Relaxed structures: amorphous La36Bi30Ti23Si11 oxide

A learned potential made each cell by melting and quenching, and DFT then relaxed it at 0 K.

A cell of the glass, with its volume free (Bi11La13O62Si4Ti9), relaxed in r2SCAN+rVV10:
99
Lattice="11.4595 0 0 0 11.4595 0 0 0 11.4595" pbc="T T T"
O 0.308 6.688 0.165
La 0.869 0.571 0.319
O 2.178 2.677 0.302
La 3.086 6.427 0.283
Ti 0.479 8.632 0.289
Si 6.019 0.772 0.428
La 9.121 6.543 0.402
La 8.73 10.436 0.495
O 5.729 10.625 0.594
La 0.433 4.137 0.674
O 5.031 7.662 0.924
O 2.982 11.196 0.921
O 7.804 8.383 0.968
O 4.718 4.846 1.154
O 2.107 8.415 1.173
O 10.749 1.965 1.274
La 8.416 2.847 1.297
O 11.15 9.974 1.282
Ti 6.118 5.963 1.456
O 7.63 4.978 1.646
O 5.921 1.705 1.778
La 3.736 2.868 2.104
Bi 3.835 9.596 2.12
O 10.328 4.61 2.315
O 2.021 4.786 2.38
O 8.099 10.755 2.647
O 9.592 7.245 2.704
O 1.647 1.293 2.924
O 6.209 6.626 3.188
La 7.598 8.615 3.348
O 8.744 2.359 3.496
Ti 10.19 5.82 3.601
Bi 11.035 1.989 3.725
O 2.427 10.314 3.737
Bi 11.285 9.549 3.809
La 6.519 0.554 3.941
O 4.003 1.14 3.862
Si 2.518 0.453 4.022
O 5.51 9.758 3.956
O 3.901 4.331 4.274
Ti 2.157 4.94 4.254
O 0.368 6.248 4.326
O 10.927 0.007 4.524
O 6.436 2.998 4.847
O 9.071 5.159 4.941
O 9.494 8.952 4.97
O 1.454 3.456 5.052
La 6.305 5.436 5.236
Ti 8.314 2.763 5.255
O 2.129 0.652 5.639
O 0.959 8.864 5.631
O 8.062 1.036 5.671
O 2.409 6.141 5.705
O 10.154 2.538 5.892
La 4.118 2.601 5.951
Bi 5.117 9.279 6.036
Ti 0.801 7.023 6.128
O 7.206 9.285 6.102
O 5.377 0.385 6.204
O 5.075 7.147 6.235
Ti 8.832 8.517 6.609
O 8.01 3.989 6.822
O 7.966 6.786 6.801
O 10.379 7.231 6.789
Ti 9.327 5.579 6.85
Bi 1.896 10.337 6.918
O 0.024 5.147 7.032
Bi 0.644 3.103 7.09
O 5.354 4.391 7.264
La 9.446 0.635 7.437
O 2.675 3.593 7.68
Si 5.691 0.545 7.794
La 3.698 6.051 7.843
O 1.587 7.44 7.785
O 0.128 10.847 7.793
O 9.319 9.588 8.038
O 7.166 1.149 8.155
O 4.791 1.87 8.194
Bi 6.866 3.338 8.511
O 5.287 10.643 8.552
O 9.349 5.197 8.749
O 9.261 2.533 8.904
Bi 0.366 6.204 9.168
Ti 10.783 9.842 9.336
O 0.057 3.846 9.531
Si 9.877 3.849 9.546
O 2.362 0.878 9.57
Bi 3.326 2.788 9.716
O 4.299 7.271 9.757
O 2.219 5.404 9.867
O 10.275 11.304 10.132
O 1.051 9.572 10.262
Bi 3.779 10.832 10.32
Bi 6.081 8.128 10.569
O 10.154 8.579 10.602
O 4.84 1.257 10.846
O 6.864 6.236 11.021
O 9.524 4.173 11.097
O 7.539 1.011 11.366

A cell of the glass, with its volume free (Bi11La13O60Si4Ti8), relaxed in r2SCAN+rVV10:
96
Lattice="11.2527 0 0 0 11.2527 0 0 0 11.2527" pbc="T T T"
O 3.337 1.899 0.247
O 2.614 10.389 0.216
Ti 4.163 0.067 0.324
O 6.976 7.829 0.33
O 11.106 5.871 0.582
O 7.286 1.386 0.858
O 0.556 3.177 0.906
O 5.125 9.716 0.887
O 4.148 4.615 1.107
O 2.848 7.378 1.324
O 9.377 3.896 1.489
O 8.624 9.689 1.531
Ti 10.304 10.28 1.551
O 10.606 0.93 1.84
Si 10.141 5.358 1.806
O 4.898 0.777 1.968
O 8.927 6.422 1.968
O 0.298 9.045 2.031
La 7.009 4.887 2.091
Si 6.455 1.293 2.241
Bi 3.714 2.679 2.389
Ti 3.749 6.172 2.404
Ti 10.718 2.657 2.582
O 5.456 6.646 2.554
La 6.622 8.817 2.6
O 2.263 0.579 2.718
La 2.555 9.395 2.741
O 6.051 2.806 2.789
O 11 4.931 3.112
O 7.002 0.171 3.261
O 3.575 4.69 3.699
O 9.341 2.502 3.822
O 0.816 2.514 3.854
O 2.977 7.212 3.894
O 4.574 9.153 4.013
Ti 1.854 1.029 4.379
O 7.653 4.933 4.378
Bi 9.409 7.871 4.432
O 10.192 9.853 4.58
O 3.686 1.67 4.706
La 1.397 5.401 4.755
O 7.333 9.214 4.806
O 0.275 7.488 4.946
O 1.75 10.492 4.91
Ti 8.516 3.551 5.137
Bi 8.805 0.246 5.19
Bi 5.631 10.724 5.176
Bi 5.094 4.8 5.421
Ti 4.059 7.82 5.497
O 5.676 6.942 5.72
O 7.354 2.406 5.9
O 3.423 5.953 6.1
Bi 0.535 9.246 6.175
O 1.921 1.918 6.376
Si 3.537 1.952 6.35
O 9.73 4.039 6.4
O 9.278 7.799 6.547
O 4.833 9.224 6.582
O 10.271 0.721 6.716
O 2.481 8.245 6.719
O 4.294 3.263 6.913
O 7.358 10.86 6.867
O 0.81 5.154 7.037
O 4.255 0.699 7.093
La 7.026 8.374 7.313
La 0.107 2.661 7.679
Bi 10.13 5.958 7.749
La 6.403 1.586 7.907
Bi 2.335 6.455 8.155
La 3.411 10.099 8.447
La 10.064 10.732 8.719
O 7.647 6.329 8.801
O 0.365 7.317 8.796
O 1.254 10.925 8.833
O 7.031 3.625 8.905
O 5.611 8.885 9.248
O 7.97 0.769 9.405
O 8.536 8.976 9.362
Si 6.769 5.115 9.486
O 5.213 5.594 9.49
O 1.595 3.069 9.638
O 10.426 4.373 9.553
O 10.496 1.591 9.654
O 2.91 8.127 9.669
O 4.962 0.258 9.967
Bi 3.669 3.839 10.306
O 2.132 5.425 10.475
La 8.693 2.678 10.618
Ti 0.604 4.348 10.716
Bi 8.696 7.197 10.664
La 7.084 10.324 10.687
Bi 4.814 7.621 10.762
La 1.078 0.998 10.991
O 7.439 5.011 10.989
La 1.054 8.027 11.052
O 10.756 10.179 11.057

A cell of the glass, with its volume free (Bi11La13O60Si4Ti8), relaxed in r2SCAN+rVV10:
96
Lattice="11.4121 0 0 0 11.4121 0 0 0 11.4121" pbc="T T T"
Bi 1.852 0.99 0.006
Ti 5.824 2.267 0.119
La 9.285 1.67 0.187
La 2.212 8.227 0.226
O 4.497 9.19 0.322
O 3.426 5.881 0.399
O 4.881 0.842 0.673
Bi 0.442 4.702 1.134
O 8.526 10.98 1.065
O 2.201 10.673 1.205
O 7.246 2.723 1.326
O 10.17 6.094 1.421
O 1.219 2.308 1.607
O 6.23 6.681 1.635
O 10.252 3.356 1.692
O 4.841 3.267 1.986
La 8.289 4.851 1.994
O 1.117 7.102 2.096
Bi 4.083 10.209 2.209
O 6.765 9.245 2.526
La 4.018 5.714 2.579
Bi 10.144 8.094 2.611
O 3.186 8.342 2.716
Ti 8.425 11.115 2.838
O 9.676 1.085 2.909
Si 6.737 7.672 2.916
Bi 3.197 2.029 3.062
Ti 11.174 2.097 3.069
Ti 6.216 2.489 3.106
O 8.253 7.082 3.188
O 6.956 0.748 3.36
O 2.56 3.964 3.583
Ti 1.626 7.781 3.713
O 7.163 3.809 3.814
O 9.347 9.882 3.787
O 0.958 0.833 3.894
O 5.635 7.163 3.991
O 11.156 7.32 4.32
O 1.09 9.568 4.318
O 10.846 3.221 4.362
O 4.929 2.229 4.462
O 3.287 11.144 4.495
O 2.589 6.503 4.571
Si 1.702 11.023 4.699
Bi 6.044 10.495 5.275
Bi 8.631 2.644 5.404
Bi 1.769 4.431 5.607
O 7.951 10.979 6.047
La 4.706 6.722 6.13
La 10.117 10.056 6.072
O 2.142 2.291 6.295
O 8.865 4.529 6.319
O 8.937 8.187 6.314
O 1.269 11.204 6.318
O 3.717 4.563 6.405
La 10.295 6.398 6.381
O 5.67 8.851 6.667
O 9.889 1.46 6.819
La 4.625 2.415 6.815
O 5.406 0.237 6.911
O 7.021 2.644 7.035
Si 1.761 1.06 7.276
O 6.485 5.978 7.371
O 3.098 7.915 7.351
O 1.093 5.877 7.524
O 0.071 8.443 7.625
O 11.056 3.717 7.933
O 3.064 0.698 8.142
Si 10.585 2.178 8.109
La 7.506 8.251 8.107
La 7.632 0.56 8.21
Bi 7.784 4.586 8.211
La 4.116 9.961 8.243
O 0.551 1.308 8.349
Ti 1.555 7.666 8.278
O 9.156 6.369 8.489
O 9.214 10.16 8.611
Ti 0.729 4.779 9.124
O 6.258 10.143 9.142
O 9.507 1.977 9.292
O 2.119 9.126 9.445
Bi 11.228 10.22 9.537
O 2.086 3.817 9.643
O 5.519 6.871 9.841
Bi 3.922 5.192 9.858
O 1.198 6.578 9.904
O 5.115 3.485 10.331
O 7.039 1.269 10.537
O 10.952 4.599 10.592
La 9.947 6.904 10.568
O 7.797 8.184 10.819
O 7.819 5.479 11.129
O 11.135 8.805 11.1
O 11.26 0.441 11.155
Ti 6.656 6.846 11.192
La 6.515 10.311 11.376

A cell of the glass, with its volume free (Bi11La13O62Si4Ti9), relaxed in r2SCAN+rVV10:
99
Lattice="11.5126 0 0 0 11.5126 0 0 0 11.5126" pbc="T T T"
O 7.144 1.595 0.015
O 0.623 2.887 0.084
O 1.417 11.011 0.32
O 10.429 9.8 0.73
La 10.918 0.781 0.91
O 6.581 6.934 1.049
Ti 6.12 5.236 1.327
O 5.43 0.095 1.419
O 3.602 7.711 1.446
La 1.214 8.817 1.415
O 7.93 10.687 1.352
Ti 7.355 0.852 1.659
Bi 2.175 2.879 1.763
O 10.722 5.43 1.917
O 4.396 5.028 2.09
La 5.965 9.054 2.172
O 8.823 1.746 2.34
O 1.024 1.307 2.417
Ti 9.515 9.6 2.386
O 7.125 4.637 2.654
O 1.618 6.522 2.73
Si 4.932 0.546 2.935
O 10.718 8.305 2.915
O 3.928 1.814 2.968
Ti 3.538 6.363 3.006
O 8.053 8.57 3.041
Si 0.396 5.428 3.057
O 10.24 11.075 3.077
O 1.155 4.005 3.242
O 6.421 1.214 3.362
O 1.876 9.61 3.602
O 4.567 10.629 3.601
La 8.834 6.42 3.723
O 4.72 7.568 3.746
Ti 8.702 1.704 4.257
La 5.432 3.463 4.266
O 11.15 5.858 4.412
La 0.668 0.458 4.511
O 3.589 5.289 4.604
O 10.315 2.049 4.868
Ti 3.272 9.703 4.851
O 7.713 3.003 5.037
Bi 0.305 8.17 4.985
O 8.238 0.236 5.381
O 7.221 6.045 5.442
O 9.497 7.975 5.603
O 4.799 1.641 5.688
O 11.16 10.183 5.706
O 2.611 11.107 5.676
O 2.603 8.279 5.85
Bi 5.216 6.982 5.892
O 5.105 9.274 5.919
O 1.39 2.189 6.029
Bi 2.098 4.753 6.204
O 5.83 4.034 6.583
O 9.537 5.095 6.553
Bi 9.293 10.358 6.575
Ti 7.552 4.581 6.766
Bi 3.113 1.353 7.022
La 6.668 1.413 7.016
La 10.738 3.045 7.032
O 3.311 3.48 7.284
O 0.189 7.333 7.306
O 3.342 6.075 7.408
Bi 9.645 6.964 7.432
O 10.307 0.602 7.55
O 8.292 3.047 7.609
Si 5.346 9.427 7.551
O 6.144 8.033 7.928
O 6.231 10.735 7.933
La 2.276 7.863 8.217
O 3.924 9.488 8.328
O 7.171 5.314 8.432
O 0.724 4.232 8.593
La 4.699 4.613 8.749
O 8.204 0.736 9.108
Si 9.818 0.897 9.085
O 1.474 1.445 9.142
O 5.739 2.42 9.219
O 10.226 2.421 9.502
Ti 1.348 3.062 9.85
Bi 2.264 11 9.913
La 7.992 3.365 9.957
O 4.462 6.644 10.098
La 7.023 7.06 10.131
O 8.263 9.044 10.189
Bi 10.349 9.186 10.221
O 10.487 11.416 10.171
O 4.188 0.279 10.322
O 3.104 3.472 10.294
La 6.636 10.912 10.309
O 2.437 8.659 10.628
O 8.95 5.546 10.692
Bi 4.772 2.183 11.123
O 6.172 4.466 11.174
Ti 4.01 7.973 11.188
O 5.5 9.026 11.223
Bi 10.95 5.435 11.268
O 11.367 7.482 11.263

A cell of the glass, with its volume free (Bi11La13O60Si4Ti8), relaxed in r2SCAN+rVV10:
96
Lattice="11.2559 0 0 0 11.2559 0 0 0 11.2559" pbc="T T T"
Bi 5.251 1.527 0.044
La 10.806 8.837 -0.001
O 0.574 3.502 0.165
O 8.581 9.53 0.19
O 4.645 3.842 0.496
O 4.068 8.319 0.501
Ti 2.867 3.68 0.669
O 7.137 2.201 0.792
O 9.044 4.382 0.835
La 6.393 8.901 0.966
O 10.617 6.751 1.313
O 7.906 6.957 1.429
O 9.971 1.873 1.694
O 3.038 1.994 1.749
O 5.031 6.312 1.831
La 2.297 6.997 1.833
La 6.725 4.5 1.893
Bi 1.231 0.14 2.279
Si 9.307 6.933 2.285
O 1.217 9.1 2.273
La 11.007 4.055 2.381
O 2.267 4.435 2.359
O 6.547 10.929 2.387
La 8.586 0.826 3.219
O 9.099 5.609 3.236
O 9.443 8.217 3.269
Si 5.114 6.864 3.365
O 5.841 8.377 3.362
O 10.745 10.995 3.539
O 0.765 2.228 3.555
O 5.267 3.351 3.619
Bi 2.992 2.842 3.732
O 7.95 3.273 3.662
O 0.693 6.36 3.913
O 3.617 7.082 3.933
O 6.194 5.963 4.19
Bi 5.632 10.529 4.216
O 2.163 0.176 4.381
La 0.318 8.768 4.438
O 6.601 1.2 4.946
Ti 6.471 2.98 4.922
Ti 8.882 4.601 4.859
La 7.664 7.775 4.942
Ti 0.314 1.1 5.043
O 7.599 10.121 5.048
O 10.611 4.167 5.058
O 9.8 1.372 5.439
Ti 0.898 5.595 5.551
O 2.322 4.538 5.769
O 8.736 6.033 5.968
O 3.332 9.402 6.049
O 7.942 3.624 6.144
O 0.418 10.634 6.06
O 9.81 8.364 6.318
Ti 2.43 10.92 6.337
O 1.557 7.158 6.407
O 1.044 1.956 6.483
Bi 3.796 7.356 6.466
O 5.492 2.906 6.62
O 3.709 0.915 6.674
La 9.301 10.668 6.748
O 6.059 8.071 6.967
O 10.976 5.592 7.161
Bi 6.039 0.908 7.391
La 10.171 3.104 7.381
Ti 9.725 6.945 7.441
La 3.124 3.076 7.507
O 8.183 1.244 7.871
O 1.972 10.751 8.231
O 8.002 6.946 8.316
O 7.64 9.631 8.335
Bi 6.536 4.124 8.354
O 4.5 4.889 8.422
Si 6.87 8.161 8.376
O 1.104 3.996 8.717
O 3.415 7.62 8.681
La 1.345 6.378 8.937
O 10.53 7.394 9.085
O 10.333 10.404 9.057
O 5.699 2.196 9.205
O 9.192 4.205 9.214
Ti 0.617 0.02 9.302
O 0.055 1.82 9.405
O 6.137 7.981 9.799
Si 1.071 2.986 9.984
Bi 8.049 10.975 9.988
Bi 3.218 9.305 10.076
O 2.623 2.531 10.2
O 6.783 5.037 10.518
Bi 8.74 5.919 10.482
La 4.689 6.132 10.471
O 5.971 10.793 10.59
O 1.595 8.011 10.659
O 1.067 10.746 10.933
Bi 9.123 2.536 11.104
O 2.533 5.393 11.133

A cell of the glass, with its volume free (Bi11La13O60Si4Ti8), relaxed in r2SCAN+rVV10:
96
Lattice="11.3722 0 0 0 11.3722 0 0 0 11.3722" pbc="T T T"
Si 3.067 10.001 0
O 4.264 4.916 0.2
O 7.519 9.563 0.501
O 0.515 1.397 0.634
Ti 8.02 0.164 0.688
O 11.366 8.164 0.764
Bi 6.926 4.847 0.861
La 10.708 3.355 1.027
O 5.888 7.724 1.002
O 3.784 2.096 1.089
La 0.126 10.613 1.31
O 1.787 4.177 1.446
O 6.737 1.01 1.485
Ti 3.629 3.757 1.592
O 2.953 10.224 1.619
O 8.502 7.466 1.692
Si 7.188 8.452 1.662
O 8.562 3.981 1.807
O 9.233 11.025 2.019
La 3.828 7.851 2.205
O 5.603 4.036 2.41
O 1.821 6.712 2.622
La 10.611 7.268 2.917
O 11.111 4.88 3.027
O 6.894 9.134 3.121
Ti 1.623 5.06 3.244
Bi 3.851 0.046 3.31
O 10.374 2.071 3.257
O 0.068 9.339 3.429
La 7.934 2.466 3.494
O 3.24 4.137 3.463
O 1.804 0.541 3.65
O 5.183 6.89 3.797
O 3.643 9.406 3.982
Bi 8.638 10.144 4.06
Ti 0.31 1.459 4.344
O 7.439 0.408 4.438
Bi 5.274 4.893 4.435
O 7.377 4.432 4.735
O 1.152 5.578 5.082
O 9.722 6.772 5.056
Bi 1.246 9.834 5.138
Bi 10.485 4.756 5.206
La 5.481 8.664 5.421
O 11.096 0.16 5.494
O 0.647 2.771 5.496
O 4.598 11.224 5.769
O 7.614 9.503 5.99
O 8.625 2.378 6.131
O 5.706 2.609 6.112
O 0.486 8.271 6.549
La 7.001 0.515 6.758
O 3.966 7.226 6.796
O 6.552 6.878 6.879
Bi 7.332 3.871 6.968
La 8.932 7.835 7.052
Bi 3.869 2.779 7.189
Bi 1.554 6.498 7.175
O 2.657 10.118 7.323
Si 4.086 10.839 7.297
La 10.74 2.114 7.482
O 11.157 5.018 7.506
O 4.866 4.847 7.649
Si 5.158 6.472 7.593
O 5.316 9.904 7.849
O 9.927 9.872 7.846
O 4.157 0.863 8.171
O 8.985 0.89 8.471
O 6.715 2.198 8.509
O 0.752 0.776 8.625
La 0.75 9.788 8.659
O 9.133 3.551 8.952
O 9.166 6.279 8.954
Ti 10.386 4.931 9.231
O 5.183 6.683 9.24
O 7.958 8.909 9.179
Ti 8.932 10.518 9.238
O 3.975 3.201 9.324
O 0.495 7.449 9.327
O 2.542 5.559 9.377
Ti 4.151 5.021 9.71
Ti 8.161 2.166 9.758
O 0.202 3.346 9.774
La 5.792 8.932 10.049
O 7.297 0.152 10.185
Bi 1.634 1.803 10.268
O 10.109 10.174 10.539
La 5.222 1.524 10.561
O 1.717 10.577 10.724
O 6.864 3.258 10.824
La 9.479 7.749 10.799
O 4.411 10.685 10.8
O 10.677 5.544 11.041
Bi 1.368 6.669 11.112
O 3.221 8.386 11.145
O 9.057 1.645 11.323
